Relaxed point defects in CuAuAl2O4 (P-6m2)

Each is one defect in a periodic cell, named by the atoms that it adds and removes. Nearby atoms may have rearranged, and its site needn't be the most stable one. Unless it was free, the lattice is the bulk crystal's, which may come from another functional.

Al in place of one Cu atom (Al25Au12Cu11O48, charge +2), loosely relaxed in r2SCAN:
96
Lattice="8.6252 4.9798 0 0 9.9596 0 0 0 11.7654" pbc="T T T"
Al 0.024 1.676 0
Cu 2.838 1.668 0
Cu 1.423 4.109 0
Cu 4.322 4.155 0
Cu 7.214 4.182 0
Cu 0 6.631 -0.001
Cu 2.871 6.63 0
Cu 5.785 6.647 -0.001
Cu 4.305 9.132 -0.001
Cu 7.199 9.095 -0.001
Cu 1.414 9.155 -0.001
Cu 5.753 11.629 0
O -0.001 1.659 1.761
O 2.864 1.665 1.846
O 1.435 4.138 1.844
O 4.316 4.152 1.849
O 7.196 4.158 1.845
O 5.758 6.645 1.846
O 1.427 9.136 1.846
O 7.188 9.119 1.846
O 8.624 11.614 1.849
O 2.873 6.639 1.851
O 4.306 9.132 1.851
O 5.749 11.621 1.85
Al 1.459 2.501 2.844
Al 4.321 2.495 2.822
Al 2.884 4.984 2.821
Al 5.752 4.982 2.82
Al 1.436 7.46 2.821
Al 4.304 7.475 2.821
Al 7.165 7.482 2.842
Al 0.001 9.935 2.842
Al 2.872 9.959 2.82
Al 5.74 9.963 2.82
Al 8.623 9.956 2.821
Al 7.188 12.439 2.821
O 1.419 0.841 3.739
O 0 3.297 3.737
O 7.207 5.82 3.736
O 2.884 3.325 3.759
O 5.762 3.326 3.755
O 1.438 5.796 3.755
O 4.321 5.816 3.756
O 2.864 8.302 3.756
O 5.742 8.304 3.76
O 4.303 10.796 3.755
O 7.185 10.778 3.755
O 8.624 13.269 3.76
Au 2.888 3.322 5.882
Au 5.75 3.325 5.882
Au 1.434 5.801 5.882
Au 4.321 5.814 5.882
Au 7.189 5.81 5.882
Au 0.002 8.297 5.882
Au 2.871 8.302 5.882
Au 5.742 8.3 5.882
Au 8.622 8.302 5.882
Au 1.435 10.787 5.883
Au 4.306 10.797 5.882
Au 7.189 10.782 5.882
O 1.421 0.84 8.028
O 0.001 3.297 8.027
O 2.884 3.324 8.005
O 1.439 5.795 8.01
O 4.323 5.815 8.009
O 7.207 5.82 8.027
O 0 8.289 8.006
O 2.864 8.302 8.009
O 5.743 8.304 8.007
O 4.304 10.797 8.01
O 7.186 10.778 8.01
O 5.762 13.285 8.009
Al 1.459 2.501 8.921
Al 4.322 2.496 8.943
Al 2.885 4.984 8.943
Al 5.753 4.981 8.944
Al 1.438 7.458 8.944
Al 4.304 7.475 8.944
Al 7.167 7.481 8.922
Al 0.001 9.935 8.922
Al 2.874 9.959 8.945
Al 5.741 9.963 8.945
Al 8.624 9.955 8.943
Al 7.188 12.439 8.944
O 2.866 1.665 9.918
O 1.437 4.137 9.921
O 4.318 4.152 9.916
O 7.199 4.157 9.92
O 0 6.633 9.915
O 2.875 6.637 9.915
O 5.76 6.644 9.917
O 1.428 9.135 9.917
O 4.308 9.131 9.914
O 7.189 9.118 9.918
O 5.751 11.62 9.914
O 0.001 1.659 10.005

Al in place of one Au atom (Al25Au11Cu12O48, charge +2), relaxed in r2SCAN:
96
Lattice="8.6252 4.9798 0 0 9.9596 0 0 0 11.7654" pbc="T T T"
O 0.027 1.644 1.901
O 2.845 1.644 1.902
O 1.439 4.149 1.876
O 4.301 4.139 1.873
O 2.875 6.649 1.871
O 5.758 6.632 1.87
O 0.001 6.654 1.873
O 4.31 9.132 1.872
O 7.198 9.128 1.869
O 1.436 9.163 1.902
O 5.74 11.616 1.872
O 7.189 14.108 1.877
Al 1.436 2.493 2.843
Al 0.003 4.985 2.819
Al 2.872 4.984 2.82
Al 5.746 4.975 2.819
Al 8.622 4.979 2.843
Al 1.439 7.474 2.821
Al 4.319 7.47 2.818
Al 7.189 7.47 2.82
Al 2.878 9.957 2.842
Al 5.753 9.954 2.819
Al 4.308 12.444 2.822
Al 7.182 12.449 2.82
O 0.003 3.316 3.792
O 2.869 3.31 3.802
O 1.439 5.814 3.787
O 4.312 5.806 3.785
O 7.194 5.809 3.793
O 0.005 8.309 3.802
O 2.875 8.304 3.791
O 5.753 8.298 3.78
O 4.307 10.787 3.794
O 7.189 10.792 3.785
O 5.748 13.276 3.79
O 1.437 0.83 3.987
Al 1.436 0.832 5.881
Au 0.026 3.284 5.88
Au 2.834 3.256 5.879
Au 5.751 3.32 5.879
Au 1.44 5.812 5.878
Au 4.306 5.79 5.878
Au 7.241 5.808 5.878
Au 2.857 8.34 5.88
Au 5.751 8.302 5.879
Au 0.037 8.369 5.88
Au 4.259 10.786 5.88
Au 7.195 10.809 5.878
O 1.437 0.83 7.774
O 0.004 3.317 7.967
O 2.868 3.311 7.958
O 5.746 3.317 7.967
O 1.439 5.815 7.97
O 4.312 5.806 7.971
O 7.195 5.809 7.965
O 0.005 8.311 7.958
O 2.875 8.305 7.966
O 5.755 8.298 7.978
O 4.305 10.787 7.965
O 7.189 10.794 7.971
Al 1.435 2.493 8.917
Al 0.003 4.986 8.936
Al 2.873 4.985 8.937
Al 5.747 4.975 8.937
Al 8.622 4.98 8.917
Al 1.441 7.475 8.936
Al 4.32 7.47 8.937
Al 7.191 7.469 8.937
Al 2.878 9.957 8.917
Al 5.753 9.954 8.937
Al 4.308 12.444 8.936
Al 7.182 12.449 8.937
O 0.028 1.643 9.859
O 2.845 1.643 9.856
O 1.44 4.149 9.88
O 4.302 4.139 9.881
O 2.877 6.65 9.884
O 5.759 6.632 9.885
O 0.002 6.655 9.882
O 4.311 9.131 9.883
O 7.199 9.128 9.885
O 1.436 9.163 9.857
O 5.741 11.615 9.883
O 7.189 14.108 9.88
Cu 0.034 1.639 11.762
Cu 2.84 1.64 11.761
Cu 1.442 4.139 11.76
Cu 4.296 4.133 11.759
Cu 5.763 6.628 11.759
Cu 0.005 6.663 11.759
Cu 2.876 6.656 11.759
Cu 4.301 9.137 11.759
Cu 7.203 9.126 11.759
Cu 1.436 9.17 11.762
Cu 5.734 11.612 11.759
Cu 7.198 14.111 11.76

Al in place of one Au atom (Al25Au11Cu12O48, charge +1, atomic moments summing to 0.8 μB), loosely relaxed in r2SCAN:
96
Lattice="8.6252 4.9798 0 0 9.9596 0 0 0 11.7654" pbc="T T T"
O 2.857 1.649 1.879
O 0.015 1.65 1.881
O 1.436 4.148 1.867
O 4.31 4.147 1.866
O 7.189 4.151 1.868
O 0 6.642 1.866
O 2.875 6.642 1.867
O 5.751 6.638 1.866
O 1.438 9.15 1.88
O 4.309 9.131 1.867
O 7.189 9.13 1.866
O 5.747 11.619 1.867
Al 0.005 0.003 2.835
Al 1.437 2.484 2.835
Al 4.31 2.488 2.816
Al 0.001 4.98 2.817
Al 2.873 4.979 2.817
Al 5.75 4.978 2.818
Al 1.438 7.472 2.817
Al 4.314 7.471 2.818
Al 7.187 7.47 2.818
Al 2.87 9.962 2.836
Al 5.749 9.957 2.819
Al 7.187 12.451 2.817
O 0.001 3.318 3.773
O 2.874 3.316 3.773
O 1.439 5.81 3.777
O 4.312 5.807 3.78
O 7.19 5.81 3.774
O 0.003 8.303 3.773
O 2.874 8.3 3.773
O 5.751 8.299 3.776
O 4.311 10.79 3.774
O 7.188 10.791 3.78
O 5.75 13.278 3.778
O 1.438 0.83 3.903
Al 1.439 0.831 5.879
Au 2.83 3.237 5.879
Au 0.035 3.267 5.879
Au 5.75 3.32 5.879
Au 1.436 5.809 5.879
Au 4.314 5.814 5.88
Au 7.262 5.809 5.879
Au 5.749 8.299 5.879
Au 0.046 8.386 5.879
Au 2.851 8.359 5.879
Au 4.24 10.792 5.879
Au 7.195 10.789 5.879
O 1.438 0.83 7.855
O 0.001 3.318 7.984
O 2.873 3.316 7.986
O 5.75 3.319 7.979
O 1.439 5.811 7.98
O 4.312 5.807 7.977
O 7.189 5.81 7.983
O 0.003 8.303 7.986
O 2.874 8.301 7.983
O 5.752 8.299 7.983
O 4.311 10.79 7.983
O 7.189 10.792 7.978
Al 0.004 0.004 8.923
Al 1.436 2.484 8.923
Al 0.002 4.98 8.939
Al 2.873 4.98 8.94
Al 5.751 4.978 8.939
Al 1.439 7.472 8.941
Al 4.314 7.472 8.938
Al 7.189 7.469 8.94
Al 2.871 9.962 8.922
Al 5.749 9.958 8.939
Al 4.311 12.447 8.94
Al 7.187 12.451 8.94
O 0.017 1.65 9.877
O 1.438 4.147 9.889
O 4.311 4.147 9.889
O 7.19 4.151 9.889
O 0.001 6.642 9.889
O 2.876 6.642 9.89
O 5.751 6.638 9.889
O 4.31 9.13 9.889
O 7.19 9.13 9.89
O 1.438 9.15 9.877
O 2.858 11.608 9.877
O 5.748 11.618 9.89
Cu 0.024 1.647 11.762
Cu 1.436 4.144 11.76
Cu 4.31 4.146 11.76
Cu 7.191 4.153 11.76
Cu 0.002 6.643 11.76
Cu 2.875 6.642 11.76
Cu 5.751 6.638 11.76
Cu 4.305 9.134 11.76
Cu 7.189 9.13 11.76
Cu 1.44 9.159 11.761
Cu 2.85 11.602 11.76
Cu 5.747 11.618 11.76

Au in place of one O atom (Al24Au13Cu12O47, charge +1), loosely relaxed in r2SCAN:
96
Lattice="8.6252 4.9798 0 0 9.9596 0 0 0 11.7654" pbc="T T T"
Cu 4.333 4.142 0.025
Cu 5.725 6.632 0.024
Cu 2.946 6.754 0.034
Cu 1.418 9.1 0.032
Cu 4.301 9.13 0.022
Cu 7.11 9.153 0.008
Cu 5.732 11.6 0.027
Cu 8.607 11.623 0.026
Cu 7.148 14.016 0.029
Cu 1.752 4.641 0.063
Au 8.395 6.268 0.91
O 4.295 4.108 1.889
O 1.455 4.163 1.879
O 2.853 6.602 1.899
O 5.659 6.594 1.896
O 1.417 9.017 1.903
O 4.269 9.083 1.884
O 7.116 9.109 1.87
O 2.874 11.582 1.854
O 5.715 11.566 1.89
O 8.595 11.563 1.889
O 7.13 13.991 1.907
Al 1.479 2.483 2.794
Al 5.713 4.923 2.845
Al 7.07 7.457 2.85
Al 2.84 9.909 2.818
Al 5.697 9.92 2.846
Al 8.594 9.904 2.809
Al 4.297 12.403 2.843
Al 2.867 4.944 2.872
Al 1.413 7.389 2.862
Al 4.259 7.432 2.868
Al 7.146 12.358 2.864
Al 8.596 14.762 2.945
O 8.598 8.182 3.647
O 1.364 0.811 3.688
O 7.192 5.775 3.727
O 2.866 3.276 3.781
O 1.407 5.746 3.802
O 4.292 5.764 3.812
O 2.836 8.26 3.808
O 5.694 8.268 3.8
O 4.262 10.746 3.784
O 7.157 10.712 3.791
O 5.723 13.226 3.808
O 8.592 13.168 3.834
Au 8.62 8.281 5.821
Au 1.421 10.772 5.836
Au 2.874 3.306 5.886
Au 1.427 5.789 5.912
Au 4.307 5.801 5.921
Au 7.186 5.794 5.881
Au 2.871 8.283 5.92
Au 5.737 8.287 5.914
Au 4.302 10.78 5.902
Au 7.184 10.766 5.906
Au 5.743 13.262 5.92
Au 8.616 13.259 5.947
O 5.764 3.34 8.029
O 0.025 3.375 7.968
O 2.901 3.353 7.994
O 1.462 5.849 8.018
O 4.33 5.834 8.028
O 7.185 5.813 7.997
O 0.012 8.321 8.04
O 2.893 8.317 8.028
O 5.767 8.322 8.018
O 1.472 10.775 7.96
O 4.334 10.809 8.015
O 7.199 10.821 8.019
Al 1.463 2.485 8.807
Al 0.015 5.021 8.933
Al 7.206 7.484 8.918
Al 0.014 0.026 8.957
Al 4.33 2.51 8.963
Al 2.901 5.015 8.951
Al 5.767 5.002 8.971
Al 1.455 7.5 8.978
Al 4.336 7.496 8.969
Al 2.894 9.977 8.955
Al 5.766 9.984 8.961
Al 7.198 12.474 8.976
O 0.021 1.69 9.8
O 2.873 1.689 9.883
O 1.463 4.219 9.91
O 4.321 4.169 9.926
O 7.199 4.172 9.936
O 0.013 6.663 9.93
O 2.901 6.677 9.935
O 5.774 6.663 9.924
O 7.214 9.148 9.908
O 1.451 9.164 9.93
O 4.332 9.155 9.926
O 5.76 11.637 9.932
Cu 0.563 2.882 11.213
Cu 2.852 1.665 11.748

Au in place of one O atom (Al24Au13Cu12O47, charge -1), loosely relaxed in r2SCAN:
96
Lattice="8.6252 4.9798 0 0 9.9596 0 0 0 11.7654" pbc="T T T"
Cu 3.04 1.756 0.005
Cu 8.465 6.73 0.008
Cu 1.435 8.942 0.006
O 7.151 4.129 1.814
O 1.439 4.196 1.814
O 4.329 4.167 1.828
O 2.883 6.623 1.829
O 5.734 6.645 1.83
O 8.576 6.67 1.802
O 1.442 9.069 1.798
O 4.355 9.107 1.815
O 7.177 9.143 1.83
O 5.771 11.624 1.829
O 8.621 11.599 1.828
O 2.934 11.651 1.796
Al 2.931 9.931 2.648
Al 1.442 2.551 2.651
Al 8.577 14.909 2.655
Al 2.888 4.994 2.795
Al 5.736 4.982 2.796
Al 1.44 7.457 2.801
Al 4.322 7.455 2.799
Al 7.18 7.476 2.804
Al 5.77 9.962 2.798
Al 8.618 9.973 2.798
Al 7.184 12.435 2.795
Al 4.327 12.457 2.801
O 2.899 3.36 3.69
O 1.441 5.81 3.739
O 4.315 5.808 3.744
O 7.146 5.806 3.697
O 2.902 8.26 3.698
O 5.753 8.3 3.741
O 8.608 8.341 3.698
O 4.364 10.789 3.698
O 7.192 10.792 3.744
O 8.604 13.244 3.688
O 5.753 13.28 3.739
Au 1.449 10.79 4.251
Au 4.306 5.802 5.847
Au 7.191 10.799 5.847
Au 0.021 3.3 5.859
Au 2.838 3.268 5.852
Au 5.745 3.316 5.855
Au 1.437 5.808 5.854
Au 7.218 5.797 5.858
Au 2.863 8.335 5.858
Au 5.743 8.301 5.853
Au 0.017 8.356 5.852
Au 4.268 10.783 5.857
Au 1.408 0.829 6.599
O 4.31 5.807 7.947
O 7.186 10.789 7.947
O 0.009 3.31 8.032
O 2.86 3.308 8.037
O 5.754 3.322 7.966
O 1.434 5.8 7.966
O 7.197 5.802 8.034
O 2.87 8.312 8.03
O 5.741 8.302 7.964
O 4.296 10.782 8.029
O 8.624 13.293 8.04
O 1.436 0.829 8.589
Al 4.33 2.5 8.925
Al 2.883 4.976 8.906
Al 5.743 4.989 8.907
Al 1.434 7.445 8.926
Al 4.302 7.459 8.905
Al 7.165 7.48 8.926
Al 5.752 9.969 8.904
Al 8.61 9.956 8.907
Al 7.193 12.44 8.907
Al 1.437 2.538 9.106
Al 2.916 9.933 9.103
Al 8.581 14.912 9.108
O 7.14 4.123 9.907
O 1.434 4.199 9.905
O 4.335 4.178 9.868
O 2.885 6.603 9.866
O 5.71 6.646 9.867
O 4.354 9.103 9.903
O 7.16 9.156 9.867
O 5.784 11.624 9.866
O 8.61 11.58 9.869
O 8.486 6.716 9.987
O 1.437 8.97 9.987
O 3.011 11.695 9.986
Cu 1.439 4.242 11.742
Cu 4.336 4.184 11.731
Cu 2.891 6.605 11.731
Cu 5.712 6.644 11.732
Cu 4.393 9.083 11.741
Cu 7.165 9.159 11.732
Cu 5.788 11.622 11.731
Cu 8.607 11.58 11.732
Cu 7.107 14.061 11.743
